Relaxed structures: amorphous Co42B27Fe16Nb15

A learned potential made each cell by melting and quenching, and DFT then relaxed it at 0 K.

A cell of the glass, with its volume free (27 B, 42 Co, 16 Fe and 15 Nb atoms), relaxed in r2SCAN:
100
Lattice="10.1681 0 0 0 10.1681 0 0 0 10.1681" pbc="T T T"
Co 6.847 9.862 0.149
B 7.757 3.445 0.204
Co 3.665 4.583 0.245
Fe 0.38 1.748 0.62
Co 9.228 9.255 0.573
Nb 9.916 6.632 0.653
B 5.747 8.259 0.713
Fe 5.697 3.177 0.911
Co 4.087 9.317 0.938
Nb 3.151 2.22 1.004
Fe 7.563 5.31 0.965
B 6.057 6.664 0.996
Co 8.145 1.596 1.107
B 5.379 5.17 1.23
Co 9.535 3.821 1.288
Nb 1.492 9.133 1.439
Co 1.747 4.397 1.781
Co 7.602 7.803 1.758
Co 5.755 1.057 1.919
Nb 3.661 6.834 1.91
B 7.66 9.96 1.955
Fe 9.637 0.208 2.679
B 9.316 2.258 2.67
Fe 4.26 4.461 2.7
Co 1.164 1.786 2.899
B 4.764 2.519 2.868
Nb 7.21 3.447 2.879
Co 8.69 5.716 2.935
Co 3.439 0.809 2.999
Co 6.251 5.987 2.975
Co 0.931 6.31 3.049
Fe 9.687 8.053 2.964
B 3.294 8.946 2.951
Nb 5.654 8.96 2.995
B 2.458 5.261 3.542
B 7.956 9.088 3.45
Co 7.571 0.865 3.745
Co 2.858 3.107 3.889
Co 1.572 9.53 3.889
Nb 0.012 3.97 4.141
B 9.582 1.644 4.336
Co 2.788 7.346 4.255
Co 7.756 7.353 4.358
Co 5.422 3.878 4.643
B 9.665 6.608 4.631
B 0.895 7.785 4.711
Nb 5.238 1.384 4.827
Co 3.976 9.447 4.793
Co 7.381 5.127 5.096
Nb 5.236 6.899 5.057
Nb 9.382 9.508 5.231
Co 7.724 2.696 5.28
Co 3.408 5.193 5.251
Co 6.532 9.242 5.433
Nb 1.727 1.371 5.516
Co 1.157 5.835 5.58
B 1.846 3.828 5.718
B 7.463 0.743 6.036
Co 3.685 3.118 6.149
Co 2.133 8.961 6.217
Co 9.463 1.615 6.428
B 4.609 8.817 6.476
B 3.696 0.197 6.592
Fe 9.048 5.873 6.576
Fe 5.297 4.976 6.7
Co 0.221 7.799 6.761
Co 7.922 7.991 6.881
B 6.992 6.142 7.043
Fe 0.179 3.808 7.102
B 0.562 10.039 7.088
Fe 5.599 2.61 7.299
B 1.994 2.978 7.342
Fe 7.71 3.945 7.25
Nb 3.034 6.856 7.306
B 7.632 1.79 7.418
Co 5.575 7.51 7.558
Fe 6.094 0.024 7.66
B 2.205 0.141 7.684
Co 3.449 1.684 7.981
Fe 3.307 4.403 8.19
Fe 0.827 5.907 8.186
Co 0.932 1.56 8.275
Co 3.766 9.164 8.287
Nb 8.739 10.028 8.307
B 9.446 7.356 8.443
Co 9.068 2.651 8.933
Co 1.002 8.46 8.898
Nb 6.023 4.938 9.087
Fe 8.884 5.033 9.063
Co 6.824 2.034 9.245
B 4.654 2.944 9.275
Nb 7.374 7.481 9.327
B 5.43 8.92 9.274
Co 1.139 3.915 9.546
B 0.456 0.061 9.66
Co 2.399 0.262 9.749
Co 4.826 0.934 9.694
Fe 4.514 7.031 9.653
B 2.806 8.19 9.857
Co 2.123 6.322 10.097

A cell of the glass, with its volume free (27 B, 42 Co, 16 Fe and 15 Nb atoms), relaxed in r2SCAN:
100
Lattice="10.1744 0 0 0 10.1744 0 0 0 10.1744" pbc="T T T"
B 9.106 8.215 0.018
B 5.275 0.872 0.065
Co 1.152 7.721 0.137
Nb 9.131 5.749 0.173
Co 5.788 6.391 0.331
Nb 10.072 0.258 0.543
Co 5.958 9.191 0.696
B 4.908 2.355 0.922
Co 7.461 3.667 1.031
Nb 3.538 8.05 1.121
B 2.083 1.259 1.236
Co 0.858 2.819 1.242
Co 7.617 7.475 1.252
Co 3.991 0.58 1.591
Co 8.07 9.683 1.736
Co 6.428 1.383 1.802
Fe 8.759 1.975 1.825
Fe 4.209 5.483 1.835
Fe 3.152 3.227 1.869
Nb 1.468 5.661 1.972
Co 9.938 8.02 1.993
Co 1.713 9.641 2.08
Co 6.913 5.488 2.286
Co 5.531 3.618 2.375
B 8.893 6.22 2.423
Co 9.442 4.27 2.511
Fe 5.495 7.502 2.729
B 1.352 3.557 3.054
B 7.735 0.607 3.264
Co 5.97 9.739 3.255
Co 9.802 0.334 3.366
Fe 1.998 1.53 3.385
B 0.041 2.441 3.408
Co 3.59 9.306 3.521
Fe 1.605 7.84 3.557
B 5.236 5.458 3.652
Nb 7.984 8.019 3.742
Nb 4.747 1.806 3.971
Co 10.03 6.365 3.974
Fe 3.213 4.221 4.063
Fe 3.578 6.645 4.061
Co 7.93 5.194 4.231
B 1.523 9.818 4.226
Nb 7.99 2.647 4.274
B 1.765 5.783 4.392
Co 5.886 3.963 4.702
B 4.657 8.19 4.909
Co 9.991 8.676 4.936
Nb 0.238 4.139 5.102
B 2.846 0.506 5.151
Co 6.004 6.649 5.191
B 6.298 8.666 5.194
Fe 7.588 0.143 5.27
Co 2.478 2.525 5.51
B 4.51 5.306 5.524
Fe 4.905 10.12 5.464
Co 2.794 8.648 5.666
Nb 0.302 1.226 5.788
Fe 8.804 6.325 5.944
Co 1.101 6.941 6.001
B 4.009 6.922 6.153
B 4.175 1.61 6.417
Fe 6.479 1.938 6.532
Co 7.228 4.445 6.547
B 9.051 9.506 6.516
Co 4.579 3.55 6.601
Nb 2.519 5.092 6.736
Co 7.616 8.114 6.683
Co 0.884 9.299 6.926
Co 8.811 2.678 7.133
Co 5.159 8.321 7.13
B 8.21 0.788 7.202
Co 2.868 0.294 7.344
B 4.911 0.225 7.365
B 0.67 3.245 7.366
Fe 2.593 2.547 7.747
Co 9.653 4.878 7.664
Nb 5.376 5.845 7.818
B 7.885 6.079 7.858
B 5.926 3.496 8.122
Nb 9.947 7.336 8.092
Nb 2.783 7.788 8.189
Co 6.649 9.942 8.216
Co 0.725 1.348 8.428
Co 4.893 1.831 8.467
B 3.868 4.031 8.549
Fe 9.095 9.67 8.495
B 0.941 9.323 8.839
Co 7.521 4.38 8.922
Co 7.207 7.645 8.997
Co 4.398 9.646 9.146
B 5.004 7.767 9.212
Nb 7.386 1.749 9.467
Nb 1.523 4.42 9.46
Fe 9.545 3.024 9.562
Fe 3.49 5.915 9.705
Co 2.332 10.071 9.903
Co 3.062 2.247 9.966
Co 5.191 3.984 10.024
B 7.799 9.438 9.969

A cell of the glass, with its volume free (27 B, 42 Co, 16 Fe and 15 Nb atoms), relaxed in r2SCAN:
100
Lattice="10.189 0 0 0 10.189 0 0 0 10.189" pbc="T T T"
Nb 1.955 1.086 0.137
B 9.543 6.964 0.109
Co 4.422 8.173 0.143
Nb 4.656 0.979 0.151
Fe 8.507 3.137 0.806
Nb 2.916 3.809 0.837
Nb 1.898 6.991 0.898
Fe 5.551 3.839 0.997
Co 0.349 4.952 1.078
Co 6.377 9.482 1.123
Co 7.514 7.073 1.202
B 7.007 5.192 1.309
Co 0.501 2.396 1.627
Co 4.243 6.189 1.637
Co 6.698 1.819 1.688
Nb 9.008 0.502 1.802
Co 9.705 7.921 1.889
Fe 3.477 9.38 2.037
B 4.596 2.257 2.12
B 7.887 8.742 2.229
Co 1.161 9.773 2.188
B 5.309 0.519 2.392
B 7.083 3.827 2.445
Co 2.721 1.724 2.605
Co 8.544 5.239 2.695
B 2.657 5.557 2.716
B 10.038 3.935 2.811
Co 1.725 3.845 3.149
Co 4.144 4.033 3.081
Co 6.111 5.519 3.136
Nb 5.471 8.06 3.124
Co 8.539 2.77 3.192
Fe 0.472 6.218 3.305
Co 2.531 7.495 3.473
Co 6.946 10.076 3.464
B 4.147 6.018 3.696
Co 7.921 7.396 3.673
B 8.522 1.003 4.041
Co 4.375 0.492 4.065
Nb 5.997 2.366 4.108
Co 2.133 10.066 4.253
Nb 0.548 1.888 4.385
B 3.712 8.877 4.412
Nb 9.6 9.205 4.423
B 8.878 6.017 4.603
Co 3.379 2.658 4.864
Fe 9.926 4.361 4.914
Fe 7.368 4.504 4.964
B 7.194 8.775 4.997
Nb 2.35 5.256 5.147
Co 5 4.815 5.319
Co 4.289 7.217 5.289
B 7.626 0.295 5.394
Co 8.305 2.275 5.536
Fe 0.198 6.949 5.708
Co 6.573 6.974 5.697
B 0.963 10.183 5.889
Nb 5.391 9.777 6.053
Nb 2.361 8.299 6.266
Fe 2.818 0.955 6.37
B 9.958 3.138 6.504
B 3.74 3.806 6.645
Co 8.397 5.977 6.649
Fe 5.594 2.809 6.708
Co 1.743 3.177 6.736
B 10.151 9.04 6.704
Fe 8.037 8.96 6.902
Fe 9.932 1.177 7.086
Co 3.488 5.74 7.249
Co 7.229 1.187 7.324
Co 8.17 3.631 7.313
B 1.614 6.352 7.295
Co 0.181 5.042 7.368
Co 6.24 5.089 7.444
Nb 4.996 7.451 7.869
B 5.283 1.118 8.033
B 1.578 1.56 8.062
Co 1.334 9.792 8.092
Fe 10.089 7.445 8.174
Fe 3.504 2.391 8.318
B 9.492 9.524 8.317
Co 3.75 9.813 8.275
Fe 7.526 7.214 8.402
Co 2.532 7.608 8.699
Co 6.175 9.502 8.68
B 8.426 2.527 8.932
Co 4.515 4.38 8.935
Co 6.381 2.911 9.048
Co 2.106 5.179 9.039
Nb 0.447 3.309 9.094
Nb 8.224 5.065 9.429
B 0.248 5.76 9.4
Co 9.73 0.953 9.495
B 3.768 6.203 9.741
Fe 7.392 0.915 9.772
Co 5.825 6.032 9.941
Co 8.388 8.865 9.929
B 6.392 7.957 9.96
B 2.683 9.14 10.01
Fe 0.532 8.954 10.152

A cell of the glass, with its volume free (27 B, 42 Co, 16 Fe and 15 Nb atoms), relaxed in r2SCAN:
100
Lattice="10.1747 0 0 0 10.1747 0 0 0 10.1747" pbc="T T T"
B 1.606 10.011 0.237
B 2.007 3.225 0.335
Nb 8.995 6.921 0.254
Nb 1.538 7.546 0.599
Co 2.705 5.216 0.81
Co 5.037 5.341 0.782
Co 7.392 5.053 1.024
Co 10.062 2.895 1.103
Co 6.568 7.443 1.065
B 9.308 4.785 1.22
B 8.079 3.25 1.295
Co 1.845 1.526 1.398
Co 3.832 3.13 1.542
Fe 4.131 7.44 1.451
Nb 7.882 0.978 1.612
Fe 3.179 9.684 1.562
Co 0.24 9.706 1.737
Fe 5.048 0.974 2.145
Co 0.46 5.99 2.274
Co 8.108 8.745 2.265
B 6.017 9.2 2.254
B 9.964 7.879 2.409
B 2.489 6.35 2.547
Nb 6.146 3.743 2.736
B 3.066 1.892 2.896
Nb 1.602 3.943 2.882
Co 9.049 4.018 3.001
Co 4.116 5.303 3.045
Co 1.765 8.125 3.037
Nb 8.291 6.347 3.135
Co 0.142 1.655 3.238
Fe 6.046 7.356 3.401
Fe 2.028 0.285 3.587
B 3.839 3.299 3.621
Co 7.961 2.198 3.67
Nb 4.141 8.86 3.956
Co 9.726 9.196 4.067
Nb 6.826 10.01 4.346
Co 4.405 1.395 4.373
B 9.816 4.972 4.496
B 6.278 2.281 4.566
Fe 0.366 6.977 4.62
B 9.053 0.969 4.707
Co 2.757 6.495 4.679
B 3.133 4.473 4.772
Co 2.286 2.523 4.854
Co 5.265 6.136 5.171
Co 9.787 3.008 5.316
Co 4.886 3.588 5.328
Nb 7.448 4.434 5.33
Co 7.96 7.765 5.388
Fe 1.97 8.736 5.44
B 2.891 0.592 5.54
B 5.889 8.181 5.545
Co 0.713 0.669 5.561
Fe 1.276 4.777 5.832
B 8.72 9.898 5.835
B 5.707 1.622 6.025
Co 7.676 1.696 6.059
Co 4.713 10.02 6.21
Fe 9.242 5.97 6.358
B 1.787 6.827 6.501
Co 10.147 8.588 6.599
B 5.369 4.866 6.73
Co 3.394 5.178 6.675
Nb 4.033 7.723 6.941
Fe 1.421 2.41 7.017
B 8.397 3.147 7.216
Fe 6.567 6.514 7.344
Nb 3.905 2.338 7.409
Nb 7.01 9.355 7.402
Co 2.426 10.093 7.365
Co 6.459 3.404 7.458
Nb 9.477 1.017 7.713
Fe 10.066 4.048 7.737
B 1.8 8.083 7.767
Co 8.699 7.602 8.049
Fe 6.029 1.252 8.086
Co 0.615 6.387 8.174
B 4.433 10.09 8.179
Co 8.085 5.074 8.512
Co 2.268 4.077 8.578
Co 4.922 4.912 8.665
Co 2.892 6.456 8.901
Co 0.493 9.063 8.982
Co 1.762 1.342 9.069
Co 5.065 7.359 9.224
B 7.015 7.806 9.217
B 0.511 2.875 9.292
B 7.585 0.901 9.391
Co 8.439 2.792 9.353
Fe 3.182 8.942 9.384
B 6.603 6.058 9.647
B 3.797 3.614 9.78
Fe 3.871 1.31 9.937
Co 8.365 9.265 9.865
Nb 6.033 2.841 10.129
Co 0.561 4.888 10.06
Fe 9.895 0.925 10.162
Nb 5.76 9.705 10.161
